Relaxed structures from a DFT study of the etch step (*O)SiF3 + *Si-F → *O-*Si + SiF4(g) (SiF4 leaving, with a neighbour's F; once the site has reacted with 2 HF) on α-cristobalite SiO2(101) with 4.9 F per nm²

They can include metastable forms and reference structures, such as a clean host or a free molecule. Learned potentials proposed many of the starting structures, and made any amorphous part.

A slab (F6H10O56Si31), relaxed in r2SCAN+rVV10 with the first 40 atoms held:
103
Lattice="12.8567 0 0 -2.0524 12.6918 0 0 0 25" pbc="T T F"
H 7.08 2.814 6
H 3.353 5.987 6
H -0.375 9.16 6
H 8.755 12.333 6
H 1.73 0.184 6.474
H 10.859 3.357 6.474
H 7.132 6.53 6.474
H 3.405 9.703 6.474
O 5.86 1.102 7.332
O 2.133 4.275 7.332
O 11.262 7.448 7.332
O 7.535 10.621 7.332
Si 6.589 2.542 7.355
Si 2.862 5.715 7.355
Si -0.866 8.888 7.355
Si 8.264 12.061 7.355
Si 2.254 0.294 7.843
O 9.266 0.518 7.774
Si 11.383 3.467 7.843
O 5.539 3.691 7.774
Si 7.656 6.64 7.843
O 1.812 6.864 7.774
Si 3.929 9.813 7.843
O 10.942 10.037 7.774
O 0 2.816 7.898
O 9.129 5.989 7.898
O 5.402 9.162 7.898
O 1.675 12.335 7.898
Si 5.232 0.017 8.345
O 2.383 1.84 8.29
Si 1.505 3.19 8.345
O 11.512 5.013 8.29
Si 10.634 6.363 8.345
O 7.785 8.186 8.29
Si 6.907 9.536 8.345
O 4.058 11.358 8.29
O 7.806 2.577 8.414
O 4.078 5.75 8.414
O 0.351 8.923 8.414
O 9.48 12.096 8.414
Si 9.097 1.715 8.828
O 10.314 2.76 8.809
Si 5.379 4.894 8.845
Si 1.651 8.067 8.846
Si 10.78 11.241 8.842
O 6.68 5.85 8.859
O 2.954 9.022 8.859
O -0.772 12.192 8.862
O 5.293 0.674 9.822
O 10.7 7.048 9.805
O 7.012 10.162 9.824
O 1.46 3.709 9.881
O 5.218 4.328 10.343
O 1.491 7.497 10.346
O 10.599 10.664 10.34
O 9.172 1.102 10.363
O 11.858 1.554 10.452
H 5.88 12.225 11.066
Si 10.41 1.727 11.252
Si 10.193 7.003 11.33
Si 6.465 10.132 11.342
Si 4.751 0.592 11.353
O 1.858 11.901 11.429
Si 1.192 3.79 11.473
O 9.294 5.694 11.514
O 5.528 11.449 11.529
O 9.255 8.27 11.645
O 5.622 8.784 11.574
O 3.786 1.856 11.663
O 9.96 3.206 11.664
O 0.12 4.967 11.745
O 7.415 3.936 11.751
Si 5.948 4.603 11.766
Si 2.149 7.791 11.801
Si -1.597 10.945 11.792
Si 12.593 1.169 11.882
O 3.616 7.13 11.885
O -0.145 10.264 11.9
O 6.061 6.198 12.042
O -1.43 12.54 12.013
O 2.301 9.377 12.069
O 0.679 2.428 12.202
O 2.58 4.119 12.228
Si 8.915 4.301 12.186
O 11.45 7.019 12.337
Si 1.363 10.662 12.313
O 5.93 0.687 12.445
Si 5.118 7.469 12.351
O 7.693 10.22 12.381
H 4.479 12.622 12.5
O 11.088 1.03 12.596
Si 3.691 3.06 12.742
Si -0.12 6.169 12.798
Si 8.998 9.376 12.789
O 5.073 3.872 12.901
O 1.172 7.125 12.896
O 10.281 10.339 12.917
F 9.019 4.402 13.748
F 1.411 11.048 13.836
F 5.155 7.762 13.893
F 3.296 2.484 14.145
F -0.391 5.573 14.223
F 8.758 8.68 14.172

A slab (F6H10O56Si31), relaxed in r2SCAN+rVV10 with the first 40 atoms held:
103
Lattice="12.8567 0 0 -2.0524 12.6918 0 0 0 25" pbc="T T F"
H 7.08 2.814 6
H 3.353 5.987 6
H -0.375 9.16 6
H 8.755 12.333 6
H 1.73 0.184 6.474
H 10.859 3.357 6.474
H 7.132 6.53 6.474
H 3.405 9.703 6.474
O 5.86 1.102 7.332
O 2.133 4.275 7.332
O 11.262 7.448 7.332
O 7.535 10.621 7.332
Si 6.589 2.542 7.355
Si 2.862 5.715 7.355
Si -0.866 8.888 7.355
Si 8.264 12.061 7.355
Si 2.254 0.295 7.843
O 9.267 0.518 7.774
Si 11.383 3.467 7.843
O 5.539 3.691 7.774
Si 7.656 6.64 7.843
O 1.812 6.864 7.774
Si 3.929 9.813 7.843
O 10.941 10.037 7.774
O 0 2.816 7.898
O 9.129 5.989 7.898
O 5.402 9.162 7.898
O 1.675 12.335 7.898
Si 5.232 0.017 8.345
O 2.383 1.84 8.29
Si 1.505 3.19 8.345
O 11.512 5.013 8.29
Si 10.634 6.363 8.345
O 7.785 8.186 8.29
Si 6.907 9.536 8.345
O 4.058 11.358 8.29
O 7.806 2.577 8.414
O 4.078 5.75 8.414
O 0.351 8.923 8.414
O 9.481 12.096 8.414
Si 9.098 1.712 8.834
O 10.313 2.764 8.805
Si 5.38 4.893 8.845
Si 1.652 8.068 8.847
Si 10.781 11.241 8.84
O 6.681 5.847 8.864
O 2.953 9.023 8.86
O -0.771 12.194 8.863
O 5.26 0.69 9.813
O 10.691 7.038 9.811
O 6.958 10.201 9.811
O 1.478 3.705 9.881
O 5.223 4.301 10.342
O 1.498 7.488 10.346
O 10.622 10.654 10.335
O 9.194 1.136 10.372
O 11.895 1.577 10.447
Si 10.439 1.744 11.237
Si 4.763 0.541 11.341
Si 10.174 6.996 11.333
Si 6.406 10 11.32
O 5.874 8.47 11.399
Si 1.213 3.771 11.47
O 9.24 5.703 11.509
O 1.978 11.812 11.469
O 5.159 10.944 11.649
O 3.708 1.716 11.706
O 10.019 3.234 11.672
O 7.44 3.831 11.736
O 0.13 4.93 11.747
O 9.26 8.276 11.654
Si 5.954 4.469 11.778
Si 2.168 7.741 11.804
Si -1.585 10.942 11.791
Si 12.615 1.166 11.875
O 3.644 7.094 11.854
O -0.127 10.271 11.92
H 5.177 11.851 11.982
O -1.409 12.537 12.002
O 2.298 9.31 12.136
O 0.721 2.409 12.212
O 2.623 4.081 12.213
Si 8.925 4.288 12.169
O 6.014 6.009 12.227
O 6.05 0.616 12.341
O 11.439 6.971 12.335
Si 5.161 7.374 12.323
O 7.65 10.23 12.337
Si 1.392 10.613 12.355
O 11.111 1.038 12.584
H 6.295 1.473 12.705
Si 3.65 2.955 12.744
Si -0.125 6.131 12.797
Si 8.964 9.408 12.766
O 5.128 3.595 12.862
O 1.188 7.055 12.89
O 10.258 10.361 12.899
F 8.99 4.393 13.736
F 5.167 7.858 13.819
F 1.414 11.03 13.87
F 3.24 2.442 14.167
F -0.4 5.537 14.221
F 8.718 8.731 14.16

A slab (F6H10O56Si31), relaxed in r2SCAN+rVV10 with the first 40 atoms held:
103
Lattice="12.8567 0 0 -2.0524 12.6918 0 0 0 25" pbc="T T F"
H 7.08 2.814 6
H 3.353 5.987 6
H -0.375 9.16 6
H 8.755 12.333 6
H 1.73 0.184 6.474
H 10.859 3.357 6.474
H 7.132 6.53 6.474
H 3.405 9.703 6.474
O 5.86 1.102 7.332
O 2.133 4.275 7.332
O 11.262 7.448 7.332
O 7.535 10.621 7.332
Si 6.589 2.542 7.355
Si 2.862 5.715 7.355
Si -0.866 8.888 7.355
Si 8.264 12.061 7.355
Si 2.254 0.295 7.843
O 9.267 0.518 7.774
Si 11.383 3.467 7.843
O 5.539 3.691 7.774
Si 7.656 6.64 7.843
O 1.812 6.864 7.774
Si 3.929 9.813 7.843
O 10.941 10.037 7.774
O 0 2.816 7.898
O 9.129 5.989 7.898
O 5.402 9.162 7.898
O 1.675 12.335 7.898
Si 5.232 0.017 8.345
O 2.383 1.84 8.29
Si 1.505 3.19 8.345
O 11.512 5.013 8.29
Si 10.634 6.363 8.345
O 7.785 8.186 8.29
Si 6.907 9.536 8.345
O 4.058 11.358 8.29
O 7.806 2.577 8.414
O 4.078 5.75 8.414
O 0.351 8.923 8.414
O 9.481 12.096 8.414
Si 9.098 1.716 8.828
O 10.313 2.762 8.81
Si 5.379 4.894 8.845
Si 1.651 8.067 8.846
Si 10.78 11.24 8.841
O 6.68 5.85 8.858
O 2.954 9.022 8.859
O -0.772 12.192 8.862
O 5.292 0.673 9.822
O 10.707 7.058 9.8
O 7.011 10.16 9.824
O 1.458 3.705 9.882
O 5.216 4.327 10.342
O 1.491 7.495 10.345
O 10.597 10.658 10.336
O 9.169 1.1 10.362
O 11.851 1.552 10.456
H 5.878 12.217 11.063
Si 10.405 1.715 11.26
Si 10.189 6.992 11.321
Si 6.463 10.125 11.342
Si 4.747 0.585 11.352
O 1.852 11.893 11.418
Si 1.189 3.781 11.474
O 9.299 5.672 11.465
O 5.529 11.444 11.532
O 5.615 8.778 11.568
O 3.783 1.848 11.666
O 9.95 3.187 11.693
O 0.116 4.957 11.748
O 9.243 8.25 11.651
O 7.41 3.931 11.755
Si 5.943 4.599 11.768
Si 2.144 7.787 11.802
Si -1.6 10.935 11.789
Si 12.59 1.158 11.882
O 3.61 7.124 11.892
O -0.148 10.254 11.896
O 6.057 6.194 12.046
O -1.432 12.529 12.011
O 2.299 9.372 12.074
O 0.677 2.417 12.202
O 2.576 4.11 12.231
Si 8.911 4.301 12.18
O 11.436 7.001 12.341
Si 1.359 10.658 12.309
O 5.922 0.67 12.447
Si 5.113 7.466 12.351
O 7.689 10.206 12.383
H 4.475 12.607 12.494
O 11.087 1.009 12.598
Si 3.688 3.052 12.745
Si -0.127 6.159 12.8
Si 8.994 9.362 12.79
O 5.068 3.866 12.902
O 1.161 7.121 12.893
O 10.279 10.323 12.911
F 9.017 4.452 13.738
F 1.404 11.053 13.829
F 5.155 7.767 13.892
F 3.295 2.477 14.148
F -0.39 5.566 14.226
F 8.757 8.673 14.178

A slab (F6H10O56Si31), relaxed in r2SCAN+rVV10 with the first 40 atoms held:
103
Lattice="12.8567 0 0 -2.0524 12.6918 0 0 0 25" pbc="T T F"
H 7.08 2.814 6
H 3.353 5.987 6
H -0.375 9.16 6
H 8.755 12.333 6
H 1.73 0.184 6.474
H 10.859 3.357 6.474
H 7.132 6.53 6.474
H 3.405 9.703 6.474
O 5.86 1.102 7.332
O 2.133 4.275 7.332
O 11.262 7.448 7.332
O 7.535 10.621 7.332
Si 6.589 2.542 7.355
Si 2.862 5.715 7.355
Si -0.866 8.888 7.355
Si 8.264 12.061 7.355
Si 2.254 0.295 7.843
O 9.267 0.518 7.774
Si 11.383 3.467 7.843
O 5.539 3.691 7.774
Si 7.656 6.64 7.843
O 1.812 6.864 7.774
Si 3.929 9.813 7.843
O 10.941 10.037 7.774
O 0 2.816 7.898
O 9.129 5.989 7.898
O 5.402 9.162 7.898
O 1.675 12.335 7.898
Si 5.232 0.017 8.345
O 2.383 1.84 8.29
Si 1.505 3.19 8.345
O 11.512 5.013 8.29
Si 10.634 6.363 8.345
O 7.785 8.186 8.29
Si 6.907 9.536 8.345
O 4.058 11.358 8.29
O 7.806 2.577 8.414
O 4.078 5.75 8.414
O 0.351 8.923 8.414
O 9.481 12.096 8.414
Si 9.098 1.712 8.834
O 10.313 2.764 8.805
Si 5.38 4.893 8.845
Si 1.652 8.067 8.847
Si 10.781 11.242 8.84
O 6.681 5.848 8.865
O 2.953 9.023 8.86
O -0.771 12.194 8.863
O 5.261 0.688 9.814
O 10.689 7.036 9.811
O 6.957 10.201 9.811
O 1.478 3.708 9.88
O 5.223 4.3 10.341
O 1.499 7.487 10.346
O 10.623 10.656 10.337
O 9.196 1.136 10.372
O 11.897 1.578 10.445
Si 10.441 1.749 11.233
Si 4.756 0.543 11.339
Si 10.173 7.001 11.334
Si 6.403 10.004 11.32
O 5.867 8.475 11.401
Si 1.212 3.777 11.468
O 9.238 5.71 11.519
O 1.965 11.816 11.464
O 9.261 8.284 11.65
O 5.158 10.955 11.644
O 3.704 1.723 11.7
O 10.021 3.24 11.662
O 7.441 3.835 11.731
O 0.129 4.936 11.746
Si 5.955 4.47 11.776
Si 2.167 7.743 11.805
Si -1.588 10.946 11.793
Si 12.617 1.171 11.875
O 3.643 7.096 11.861
O -0.132 10.271 11.928
H 5.18 11.858 11.986
O -1.408 12.541 12.003
O 2.297 9.314 12.129
O 0.721 2.415 12.21
O 2.623 4.088 12.211
Si 8.926 4.289 12.168
O 6.014 6.011 12.223
O 6.039 0.62 12.345
O 11.439 6.978 12.335
Si 5.161 7.375 12.325
O 7.646 10.233 12.338
Si 1.389 10.615 12.354
O 11.113 1.046 12.583
Si 3.648 2.96 12.739
H 6.242 1.466 12.756
Si -0.126 6.136 12.796
Si 8.961 9.412 12.764
O 5.129 3.596 12.86
O 1.187 7.061 12.891
O 10.252 10.37 12.9
F 8.99 4.381 13.736
F 5.173 7.853 13.822
F 1.419 11.029 13.87
F 3.238 2.447 14.162
F -0.404 5.542 14.22
F 8.717 8.73 14.157

A slab (F6H10O56Si31), relaxed in r2SCAN+rVV10 with the first 40 atoms held:
103
Lattice="12.8567 0 0 -2.0524 12.6918 0 0 0 25" pbc="T T F"
H 7.08 2.814 6
H 3.353 5.987 6
H -0.375 9.16 6
H 8.755 12.333 6
H 1.73 0.184 6.474
H 10.859 3.357 6.474
H 7.132 6.53 6.474
H 3.405 9.703 6.474
O 5.86 1.102 7.332
O 2.133 4.275 7.332
O 11.262 7.448 7.332
O 7.535 10.621 7.332
Si 6.589 2.542 7.355
Si 2.862 5.715 7.355
Si -0.866 8.888 7.355
Si 8.264 12.061 7.355
Si 2.254 0.295 7.843
O 9.267 0.518 7.774
Si 11.383 3.467 7.843
O 5.539 3.691 7.774
Si 7.656 6.64 7.843
O 1.812 6.864 7.774
Si 3.929 9.813 7.843
O 10.941 10.037 7.774
O 0 2.816 7.898
O 9.129 5.989 7.898
O 5.402 9.162 7.898
O 1.675 12.335 7.898
Si 5.232 0.017 8.345
O 2.383 1.84 8.29
Si 1.505 3.19 8.345
O 11.512 5.013 8.29
Si 10.634 6.363 8.345
O 7.785 8.186 8.29
Si 6.907 9.536 8.345
O 4.058 11.358 8.29
O 7.806 2.577 8.414
O 4.078 5.75 8.414
O 0.351 8.923 8.414
O 9.481 12.096 8.414
Si 9.098 1.712 8.837
O 10.314 2.764 8.805
Si 5.379 4.889 8.85
Si 1.652 8.068 8.845
Si 10.781 11.242 8.837
O 6.677 5.852 8.863
O 2.955 9.026 8.866
O -0.77 12.191 8.864
O 5.265 0.686 9.811
O 10.694 7.045 9.808
O 6.948 10.205 9.814
O 1.475 3.703 9.883
O 5.221 4.294 10.341
O 1.506 7.495 10.347
O 10.614 10.645 10.329
O 9.194 1.122 10.367
O 11.889 1.548 10.445
Si 10.436 1.714 11.246
Si 4.783 0.538 11.35
Si 10.184 6.977 11.333
Si 6.421 9.954 11.317
O 5.851 8.444 11.378
O 1.968 11.796 11.422
Si 1.225 3.759 11.478
O 9.278 5.669 11.495
O 3.726 1.701 11.733
O 10.029 3.201 11.694
O 7.454 3.827 11.698
O 9.252 8.245 11.667
H 4.34 10.544 11.741
O 5.205 10.971 11.694
Si 5.966 4.44 11.777
O 0.164 4.94 11.765
Si 2.18 7.747 11.8
Si -1.587 10.926 11.782
Si 12.618 1.145 11.87
O 3.647 7.081 11.865
O -0.131 10.235 11.898
O -1.395 12.518 11.997
O 2.349 9.335 12.098
O 0.708 2.399 12.206
O 2.631 4.052 12.223
Si 8.929 4.262 12.166
O 6.046 5.994 12.206
H 6.732 0.02 12.267
O 11.453 6.974 12.331
Si 5.174 7.331 12.319
O 7.646 10.198 12.337
Si 1.379 10.613 12.321
O 6.016 0.665 12.372
O 11.119 0.996 12.582
Si 3.678 2.942 12.769
Si -0.108 6.145 12.803
Si 8.969 9.384 12.773
O 5.119 3.641 12.885
O 1.187 7.104 12.893
O 10.259 10.343 12.891
F 8.979 4.395 13.73
F 5.19 7.849 13.804
F 1.409 11.017 13.838
F 3.249 2.436 14.188
F -0.375 5.568 14.235
F 8.721 8.728 14.174
